Relaxed crystal structures

Sr2ThTe4 (I-42d), relaxed in r2SCAN+rVV10:
{"group": "I-42d", "cell": {"a": 9.702, "c": 9.794}, "sites": [["Th", "4a", 0, 0, 0], ["Sr", "8d", 0.3821, 0.25, 0.125], ["Te", "16e", 0.0684, 0.3193, 0.956]]}

BaBi2Te4 (I-42d), relaxed in r2SCAN+rVV10:
{"group": "I-42d", "cell": {"a": 10.584, "c": 8.964}, "sites": [["Ba", "4a", 0, 0, 0], ["Bi", "8d", 0.2701, 0.25, 0.125], ["Te", "16e", 0.0529, 0.3117, 0.9065]]}

BaLa2Te4 (I-42d), no spin, relaxed in r2SCAN+rVV10:
{"group": "I-42d", "cell": {"a": 9.887, "c": 9.827}, "sites": [["Ba", "4a", 0, 0, 0], ["La", "8d", 0.372, 0.25, 0.125], ["Te", "16e", 0.0782, 0.3307, 0.9409]]}

La2InTe4 (I-42d), relaxed in r2SCAN+rVV10:
{"group": "I-42d", "cell": {"a": 9.563, "c": 9.92}, "sites": [["La", "8d", 0.3681, 0.25, 0.125], ["In", "4a", 0, 0, 0], ["Te", "16e", 0.071, 0.1847, 0.3062]]}

Nb2SiTe4 (P21/c), no spin, relaxed in r2SCAN+rVV10:
{"group": "P2_1/c", "cell": {"a": 7.552, "b": 7.918, "c": 6.363, "beta": 106.11}, "sites": [["Nb", "4e", -0.0003, 0.8382, 0.1036], ["Si", "2c", 0, 0, 0.5], ["Te", "4e", 0.2597, 0.1093, 0.3091], ["Te", "4e", 0.7413, 0.1094, 0.1383]]}

Ac2ThTe4 (I-42d), relaxed in r2SCAN+rVV10:
{"group": "I-42d", "cell": {"a": 9.756, "c": 9.775}, "sites": [["Th", "4a", 0, 0, 0], ["Ac", "8d", 0.3746, 0.25, 0.125], ["Te", "16e", 0.0737, 0.3228, 0.9578]]}

Pb2ThTe4 (I-42d), no spin, relaxed in r2SCAN+rVV10:
{"group": "I-42d", "cell": {"a": 9.711, "c": 9.604}, "sites": [["Th", "4a", 0, 0, 0], ["Pb", "8d", 0.3563, 0.25, 0.125], ["Te", "16e", 0.0679, 0.3184, 0.9513]]}
